Relaxed structures: R-3m AgScO2(01-12) on P4mm BaTiO3(100)

4 cells of AgScO2(01-12) on 5 of BaTiO3(100), with [4-3-11] along [02-1]; the film is strained by −1.0% and −1.9% in the plane and +1.3% along its normal. The learned potential PET-MAD placed the film on the substrate, for up to three pairs of terminations. DFT then relaxed up to 6 Å on each side of the interface, with the rest of the substrate held and the rest of the film rigid, and the same atoms of each slab alone.

The interface (28 Ag, 25 Ba, 131 O, 28 Sc and 25 Ti atoms), relaxed in r2SCAN+rVV10:
237
Lattice="-7.9523 4.0379 0 -3.9762 -8.0758 0 0 0 50.4" pbc="T T F"
Ba -3.967 -8.055 6.748
O -5.971 -6.108 6.703
Ba -7.943 -4.018 6.748
Ba -3.967 -4.018 6.748
O -9.947 -2.07 6.703
O -5.971 -2.07 6.703
O -1.995 -2.07 6.703
Ba -7.943 0.02 6.748
Ba -3.966 0.02 6.748
O -5.971 1.968 6.703
O -3.985 -6.096 8.613
Ti -5.949 -6.001 8.595
O -9.943 -4.107 8.605
O -5.966 -4.107 8.605
O -7.961 -2.058 8.613
O -3.985 -2.058 8.613
Ti -9.925 -1.964 8.595
Ti -5.949 -1.964 8.595
Ti -1.972 -1.964 8.595
O -9.943 -0.069 8.605
O -5.966 -0.069 8.605
O -1.99 -0.069 8.605
O -7.961 1.98 8.613
O -3.985 1.98 8.613
Ti -5.949 2.074 8.595
O -5.966 -6.103 10.643
O -9.943 -2.065 10.643
O -5.966 -2.065 10.643
O -1.99 -2.065 10.643
O -5.966 1.973 10.643
Ba -3.973 -8.062 10.653
Ba -7.949 -4.024 10.653
Ba -3.973 -4.024 10.653
Ba -7.949 0.014 10.653
Ba -3.973 0.014 10.653
O -3.976 -6.101 12.613
Ti -5.964 -5.989 12.613
O -9.94 -4.123 12.613
O -5.964 -4.123 12.613
O -7.952 -2.064 12.613
O -3.976 -2.063 12.613
Ti -9.94 -1.951 12.613
Ti -5.964 -1.951 12.613
Ti -1.988 -1.951 12.613
O -9.94 -0.085 12.613
O -5.964 -0.085 12.613
O -1.988 -0.085 12.613
O -7.952 1.974 12.613
O -3.976 1.974 12.613
Ti -5.964 2.087 12.613
Ba -3.976 -8.063 14.601
O -5.964 -6.101 14.601
Ba -7.952 -4.025 14.601
Ba -3.976 -4.025 14.601
O -9.94 -2.064 14.601
O -5.964 -2.063 14.601
O -1.988 -2.063 14.601
Ba -7.952 0.013 14.601
Ba -3.976 0.013 14.601
O -5.964 1.974 14.601
O -3.976 -6.101 16.59
Ti -5.964 -5.989 16.59
O -9.94 -4.123 16.59
O -5.964 -4.123 16.59
O -7.952 -2.064 16.59
O -3.976 -2.063 16.59
Ti -9.94 -1.951 16.59
Ti -5.964 -1.951 16.59
Ti -1.988 -1.951 16.59
O -9.94 -0.085 16.59
O -5.964 -0.085 16.59
O -1.988 -0.085 16.59
O -7.952 1.974 16.59
O -3.976 1.974 16.59
Ti -5.964 2.087 16.59
Ba -3.976 -8.063 18.577
O -5.964 -6.101 18.577
Ba -7.952 -4.025 18.577
Ba -3.976 -4.025 18.577
O -9.94 -2.064 18.577
O -5.964 -2.063 18.577
O -1.988 -2.063 18.577
Ba -7.952 0.013 18.577
Ba -3.976 0.013 18.577
O -5.964 1.974 18.577
O -3.921 -6.093 20.529
Ti -6.035 -1.955 20.506
Ti -1.996 -1.913 20.521
O -5.949 -0.118 20.547
O -1.97 -0.076 20.516
Ti -6.037 -5.984 20.587
O -9.932 -4.147 20.617
O -5.973 -4.121 20.562
O -7.916 -2.076 20.58
O -3.934 -2.074 20.57
Ti -10.007 -1.937 20.575
O -9.911 -0.085 20.593
O -7.935 1.954 20.57
O -3.945 1.966 20.591
Ti -6.011 2.075 20.624
Ba -4.008 -4.026 22.421
O -5.856 -6.144 22.51
O -1.949 -1.867 22.539
O -6.003 -2.054 22.577
O -10.012 -2.037 22.59
Ba -7.905 -0.035 22.641
Ba -3.943 -0.007 22.557
O -5.961 1.846 22.551
Ba -11.86 -4.038 22.654
Ba -8.092 -3.985 22.697
O -2.058 -3.896 24.203
O -3.896 1.929 24.267
Ti -5.712 -2.159 24.396
Ti -1.842 -1.977 24.386
Ti -6.033 -5.929 24.522
O -6.029 -4.08 24.457
O -3.967 -2.175 24.472
O -7.98 1.945 24.503
Ti -10.213 -1.617 24.552
O -4.098 -6.355 24.671
O -9.953 -4.434 24.661
Ti -5.832 1.947 24.669
O -6.108 -0.451 24.841
O -2.23 -0.2 24.924
O -8.593 -2.115 25.085
O -6.037 -5.931 26.447
O -2.813 -4.993 26.41
O -5.081 1.317 26.431
O -8.023 0.213 26.861
Sc -3.079 0.383 26.884
Sc -4.066 -6.51 26.999
Ag -3.5 -3.095 27.09
Sc -8.921 -1.524 27.134
Sc -6.157 -0.309 27.09
Ag -6.558 -4.082 27.272
Ag -8.574 2.066 27.31
Ag -9.505 -5.018 27.435
O -4.212 -1.16 27.59
O -10.186 -3.13 27.739
O -7.029 -2.135 27.712
O -1.203 -0.07 27.664
O -4.249 -6.015 29.029
O -3.26 0.989 28.988
O -9.177 -1.036 29.181
O -6.19 0.022 29.165
Ag -4.811 -4.176 29.737
Sc -10.31 -2.659 29.746
Sc -4.316 -0.665 29.693
Sc -1.385 0.407 29.709
Ag -7.795 -5.244 29.775
Ag -1.836 -3.19 29.78
Sc -7.29 -1.667 29.763
Ag -6.831 1.869 29.829
O -8.405 -3.353 30.378
O -5.404 -2.323 30.383
O -2.439 -1.291 30.354
O -7.457 3.762 30.367
O -5.489 -7.22 31.788
O -10.46 -2.172 31.788
O -7.477 -1.163 31.788
O -4.495 -0.153 31.788
Ag -6.092 -5.366 32.41
Ag -3.11 -4.357 32.41
Sc -11.56 -3.852 32.41
Sc -8.578 -2.843 32.41
Sc -5.595 -1.833 32.41
Sc -2.613 -0.824 32.41
Ag -8.08 0.691 32.41
Ag -5.098 1.7 32.41
O -9.678 -4.522 33.032
O -6.696 -3.513 33.032
O -3.714 -2.504 33.032
O -8.684 2.544 33.032
O -3.755 -7.458 34.479
O -8.725 -2.41 34.479
O -5.743 -1.401 34.479
O -2.76 -0.391 34.479
Ag -4.357 -5.604 35.1
Sc -9.825 -4.09 35.101
Sc -6.843 -3.081 35.101
Sc -3.861 -2.071 35.101
Sc -0.879 -1.062 35.101
Ag -9.327 -0.557 35.1
Ag -6.345 0.453 35.1
Ag -3.363 1.462 35.1
O -7.943 -4.761 35.723
O -4.961 -3.751 35.723
O -1.979 -2.742 35.723
O -6.949 2.306 35.723
O -9.972 -3.658 37.169
O -6.99 -2.648 37.169
O -4.008 -1.639 37.169
O -1.026 -0.629 37.169
Ag -5.604 -6.851 37.791
Sc -8.09 -4.328 37.791
Sc -5.108 -3.319 37.791
Sc -2.126 -2.309 37.791
Ag -10.575 -1.804 37.791
Ag -7.593 -0.795 37.791
Ag -4.61 0.215 37.791
Sc -7.096 2.738 37.791
O -6.209 -4.999 38.413
O -3.227 -3.989 38.413
O -8.197 1.058 38.413
O -5.215 2.068 38.413
O -8.253 -3.861 39.825
O -5.271 -2.851 39.825
O -2.289 -1.842 39.825
O -7.259 3.206 39.825
Ag -3.885 -7.04 40.411
Ag -8.855 -1.993 40.411
Ag -5.873 -0.983 40.411
Ag -2.891 0.026 40.411
Sc -6.382 -4.48 40.485
Sc -3.4 -3.47 40.485
Sc -8.37 1.577 40.485
Sc -5.388 2.587 40.485
O -7.465 -6.188 41.043
O -4.483 -5.179 41.043
O -9.453 -0.131 41.043
O -6.471 0.878 41.043
O -9.491 -5.119 42.558
O -6.509 -4.11 42.558
O -3.527 -3.1 42.558
O -8.497 1.947 42.558
Sc -7.556 -5.923 43.053
Sc -4.574 -4.913 43.053
Ag -10.105 -3.21 43.064
Ag -7.123 -2.2 43.064
Ag -4.14 -1.191 43.064
Ag -1.158 -0.181 43.064
Sc -9.544 0.134 43.053
Sc -6.562 1.143 43.053
O -5.734 -6.402 43.709
O -2.752 -5.392 43.709
O -7.722 -0.345 43.709
O -4.74 0.664 43.709

The strained slab of R-3m AgScO2(01-12) alone (28 Ag, 56 O and 28 Sc atoms), relaxed in r2SCAN+rVV10:
112
Lattice="-7.9523 4.0379 0 -3.9762 -8.0758 0 0 0 30.24" pbc="T T F"
O -5.955 -5.837 6.52
O -2.973 -4.828 6.52
O -7.943 0.22 6.52
O -4.96 1.229 6.52
Sc -4.129 -6.322 7.163
Ag -9.533 -4.999 7.179
Ag -6.551 -3.99 7.18
Ag -3.569 -2.98 7.18
Sc -9.099 -1.274 7.163
Sc -6.117 -0.264 7.163
Sc -3.135 0.745 7.163
Ag -8.539 2.067 7.179
O -10.146 -3.091 7.661
O -7.164 -2.081 7.661
O -4.182 -1.072 7.661
O -1.2 -0.062 7.661
O -4.222 -6.05 9.173
O -9.192 -1.003 9.173
O -6.21 0.006 9.173
O -3.228 1.016 9.173
Sc -10.275 -2.713 9.735
Sc -7.293 -1.703 9.735
Sc -4.311 -0.694 9.735
Sc -1.329 0.316 9.735
Ag -7.802 -5.2 9.8
Ag -4.82 -4.191 9.799
Ag -1.838 -3.181 9.8
Ag -6.808 1.866 9.8
O -8.403 -3.334 10.391
O -5.421 -2.324 10.391
O -2.439 -1.315 10.391
O -7.409 3.733 10.391
O -5.479 -7.237 11.809
O -10.449 -2.189 11.809
O -7.467 -1.18 11.809
O -4.485 -0.17 11.809
Ag -6.082 -5.383 12.431
Ag -3.1 -4.374 12.431
Sc -11.549 -3.869 12.431
Sc -8.567 -2.86 12.431
Sc -5.585 -1.85 12.431
Sc -2.603 -0.841 12.431
Ag -8.07 0.674 12.431
Ag -5.088 1.683 12.431
O -9.668 -4.54 13.053
O -6.686 -3.53 13.053
O -3.704 -2.521 13.053
O -8.674 2.527 13.053
O -3.744 -7.475 14.499
O -8.714 -2.427 14.499
O -5.732 -1.418 14.499
O -2.75 -0.408 14.499
Ag -4.347 -5.621 15.121
Sc -9.814 -4.107 15.122
Sc -6.832 -3.098 15.122
Sc -3.85 -2.088 15.122
Sc -0.868 -1.079 15.122
Ag -9.317 -0.574 15.121
Ag -6.335 0.436 15.121
Ag -3.353 1.445 15.121
O -7.933 -4.778 15.744
O -4.951 -3.768 15.744
O -1.969 -2.759 15.744
O -6.939 2.289 15.744
O -9.962 -3.675 17.19
O -6.979 -2.665 17.19
O -3.997 -1.656 17.19
O -1.015 -0.646 17.19
Ag -5.594 -6.869 17.812
Sc -8.08 -4.345 17.812
Sc -5.098 -3.336 17.812
Sc -2.115 -2.326 17.812
Ag -10.564 -1.821 17.812
Ag -7.582 -0.812 17.812
Ag -4.6 0.198 17.812
Sc -7.085 2.721 17.812
O -6.198 -5.016 18.434
O -3.216 -4.006 18.434
O -8.186 1.041 18.434
O -5.204 2.051 18.434
O -8.243 -3.878 19.846
O -5.261 -2.868 19.846
O -2.279 -1.859 19.846
O -7.249 3.189 19.846
Ag -3.874 -7.057 20.432
Ag -8.844 -2.01 20.432
Ag -5.862 -1 20.432
Ag -2.88 0.009 20.432
Sc -6.372 -4.497 20.506
Sc -3.39 -3.487 20.506
Sc -8.36 1.56 20.506
Sc -5.378 2.57 20.506
O -7.455 -6.205 21.064
O -4.472 -5.196 21.064
O -9.443 -0.148 21.064
O -6.46 0.861 21.064
O -9.48 -5.136 22.579
O -6.498 -4.127 22.579
O -3.516 -3.117 22.579
O -8.486 1.93 22.579
Sc -7.545 -5.94 23.074
Sc -4.563 -4.931 23.074
Ag -10.094 -3.227 23.085
Ag -7.112 -2.218 23.085
Ag -4.13 -1.208 23.085
Ag -1.148 -0.199 23.085
Sc -9.533 0.117 23.074
Sc -6.551 1.126 23.074
O -5.724 -6.419 23.73
O -2.742 -5.409 23.73
O -7.712 -0.362 23.73
O -4.73 0.647 23.73

The interface (28 Ag, 25 Ba, 131 O, 28 Sc and 25 Ti atoms), relaxed in r2SCAN+rVV10:
237
Lattice="-7.9523 4.0379 0 -3.9762 -8.0758 0 0 0 51.2" pbc="T T F"
O -3.88 -6.147 6.803
O -9.894 -4.188 6.825
O -5.917 -4.189 6.825
O -7.856 -2.109 6.803
O -3.88 -2.109 6.803
O -9.893 -0.151 6.825
O -5.917 -0.151 6.825
O -1.941 -0.151 6.825
O -7.856 1.929 6.803
O -3.88 1.929 6.803
Ti -6.04 -5.98 6.936
Ti -10.016 -1.942 6.936
Ti -6.04 -1.942 6.936
Ti -2.064 -1.942 6.936
Ti -6.04 2.096 6.936
Ba -7.971 -4.029 8.736
Ba -3.995 -4.029 8.736
Ba -7.971 0.009 8.736
Ba -3.995 0.009 8.736
Ba -0.019 0.009 8.736
O -5.942 -6.109 8.816
O -9.918 -2.072 8.816
O -5.942 -2.072 8.816
O -1.966 -2.072 8.816
O -5.942 1.966 8.816
O -3.928 -6.114 10.803
Ti -6.033 -5.975 10.821
O -9.921 -4.141 10.806
O -5.945 -4.141 10.806
O -7.904 -2.076 10.803
O -3.928 -2.076 10.803
Ti -10.009 -1.937 10.821
Ti -6.033 -1.937 10.821
Ti -2.057 -1.937 10.821
O -9.921 -0.103 10.806
O -5.945 -0.103 10.806
O -1.969 -0.103 10.806
O -7.904 1.962 10.803
O -3.928 1.962 10.803
Ti -6.033 2.101 10.821
Ba -3.976 -8.063 12.789
O -5.964 -6.101 12.789
Ba -7.952 -4.025 12.789
Ba -3.976 -4.025 12.789
O -9.94 -2.064 12.789
O -5.964 -2.063 12.789
O -1.988 -2.063 12.789
Ba -7.952 0.013 12.789
Ba -3.976 0.013 12.789
O -5.964 1.974 12.789
O -3.976 -6.101 14.777
Ti -5.964 -5.989 14.777
O -9.94 -4.123 14.777
O -5.964 -4.123 14.777
O -7.952 -2.064 14.777
O -3.976 -2.063 14.777
Ti -9.94 -1.951 14.777
Ti -5.964 -1.951 14.777
Ti -1.988 -1.951 14.777
O -9.94 -0.085 14.777
O -5.964 -0.085 14.777
O -1.988 -0.085 14.777
O -7.952 1.974 14.777
O -3.976 1.974 14.777
Ti -5.964 2.087 14.777
Ba -3.976 -8.063 16.765
O -5.964 -6.101 16.765
Ba -7.952 -4.025 16.765
Ba -3.976 -4.025 16.765
O -9.94 -2.064 16.765
O -5.964 -2.063 16.765
O -1.988 -2.063 16.765
Ba -7.952 0.013 16.765
Ba -3.976 0.013 16.765
O -5.964 1.974 16.765
O -3.976 -6.101 18.753
Ti -5.964 -5.989 18.753
O -9.94 -4.123 18.753
O -5.964 -4.123 18.753
O -7.952 -2.064 18.753
O -3.976 -2.063 18.753
Ti -9.94 -1.951 18.753
Ti -5.964 -1.951 18.753
Ti -1.988 -1.951 18.753
O -9.94 -0.085 18.753
O -5.964 -0.085 18.753
O -1.988 -0.085 18.753
O -7.952 1.974 18.753
O -3.976 1.974 18.753
Ti -5.964 2.087 18.753
O -5.967 -6.115 20.697
Ba -7.987 -4.056 20.742
Ba -3.977 -4.094 20.741
Ba -11.902 -4.007 20.746
O -9.908 -2.047 20.696
O -6.005 1.942 20.703
O -2.004 -2.054 20.781
O -5.926 -2.038 20.792
Ba -7.938 0.004 20.765
Ba -3.986 0.078 20.758
Ti -1.988 -1.999 22.621
O -3.972 -6.094 22.725
O -9.956 -4.104 22.721
O -5.96 -4.076 22.74
Ti -5.949 -2.005 22.658
O -4.002 2.006 22.721
Ti -5.982 -5.968 22.809
O -7.863 -2.086 22.807
Ti -9.957 -1.974 22.808
O -2.002 -0.131 22.814
O -9.922 -0.026 22.793
O -3.958 -2.1 22.863
O -5.958 -0.146 22.867
O -8.031 1.964 22.851
Ti -5.965 2.106 22.876
O -5.997 -6.036 24.608
O -9.886 -2.08 24.576
Ba -3.968 0.007 24.749
O -5.984 2.027 24.679
Ba -4.042 -7.976 24.754
Ba -7.901 -3.995 24.75
Ba -3.92 -4.049 24.788
Ba -7.975 -0.043 24.837
O -5.854 -2.386 25.278
O -2.199 -2.134 25.504
O -10.738 -2.814 27.135
O -7.835 -1.662 27.101
O -1.644 0.252 27.075
O -4.565 -0.642 27.19
Sc -5.843 -2.215 27.336
Sc -2.652 -1.541 27.399
Ag -6.3 -5.956 27.698
Ag -3.358 -5.025 27.904
Sc -8.903 -3.162 27.916
Ag -5.245 1.158 27.896
Sc -7.875 3.851 28.019
O -7.008 -4.031 28.104
O -3.965 -3.08 28.126
Ag -8.3 0.061 28.108
O -9.904 -5.015 28.341
O -8.776 2.028 28.363
O -5.988 -1.964 29.627
O -2.926 -0.97 29.683
O -8.946 -2.96 29.884
O -3.947 -7.99 29.966
Sc -4.1 -2.537 30.226
Sc -6.994 -3.639 30.287
Ag -3.523 0.883 30.338
Sc -9.98 -4.75 30.409
Sc -1.13 -1.634 30.399
Ag -6.507 -0.138 30.411
Ag -4.582 -6.119 30.471
Ag -9.568 -1.112 30.507
O -8.09 -5.318 30.989
O -5.156 -4.232 30.959
O -2.235 -3.27 30.982
O -7.148 1.722 31.021
O -10.19 -4.149 32.411
O -7.208 -3.139 32.411
O -4.226 -2.13 32.411
O -1.244 -1.121 32.411
Sc -8.308 -4.82 33.033
Sc -5.326 -3.81 33.033
Sc -2.344 -2.801 33.033
Ag -10.793 -2.295 33.033
Ag -7.811 -1.286 33.033
Ag -4.829 -0.276 33.033
Ag -1.847 0.733 33.033
Sc -7.314 2.247 33.033
O -6.427 -5.49 33.655
O -3.445 -4.48 33.655
O -8.415 0.567 33.655
O -5.433 1.577 33.655
O -8.455 -4.387 35.102
O -5.473 -3.377 35.102
O -2.491 -2.368 35.102
O -7.461 2.679 35.102
Ag -4.088 -7.581 35.724
Sc -6.573 -5.058 35.724
Sc -3.591 -4.048 35.724
Ag -9.058 -2.533 35.724
Ag -6.076 -1.524 35.724
Ag -3.094 -0.515 35.724
Sc -8.562 0.999 35.724
Sc -5.579 2.009 35.724
O -4.692 -5.728 36.346
O -9.662 -0.681 36.346
O -6.68 0.329 36.346
O -3.698 1.339 36.346
O -6.721 -4.625 37.792
O -3.738 -3.615 37.792
O -8.709 1.432 37.792
O -5.727 2.442 37.792
Sc -4.839 -5.296 38.414
Ag -10.305 -3.781 38.414
Ag -7.323 -2.771 38.414
Ag -4.341 -1.762 38.414
Ag -1.359 -0.753 38.414
Sc -9.809 -0.248 38.414
Sc -6.827 0.761 38.414
Sc -3.845 1.771 38.414
O -5.939 -6.975 39.036
O -2.957 -5.966 39.036
O -7.927 -0.918 39.036
O -4.945 0.091 39.036
O -7.984 -5.837 40.448
O -5.002 -4.828 40.448
O -2.02 -3.818 40.448
O -6.99 1.229 40.448
Ag -8.585 -3.969 41.034
Ag -5.603 -2.96 41.034
Ag -2.621 -1.95 41.034
Ag -7.591 3.097 41.034
Sc -6.113 -6.457 41.108
Sc -3.131 -5.447 41.108
Sc -8.101 -0.4 41.108
Sc -5.119 0.61 41.108
O -4.213 -7.155 41.666
O -9.184 -2.108 41.666
O -6.202 -1.099 41.666
O -3.22 -0.089 41.666
O -6.24 -6.087 43.181
O -3.257 -5.077 43.181
O -8.227 -0.03 43.181
O -5.245 0.98 43.181
Sc -4.304 -6.89 43.676
Ag -6.853 -4.177 43.687
Ag -3.871 -3.168 43.687
Sc -9.274 -1.843 43.676
Sc -6.292 -0.833 43.676
Sc -3.31 0.176 43.676
Ag -8.841 1.88 43.687
Ag -5.859 2.889 43.687
O -10.435 -3.331 44.332
O -7.453 -2.322 44.332
O -4.471 -1.312 44.332
O -1.489 -0.303 44.332
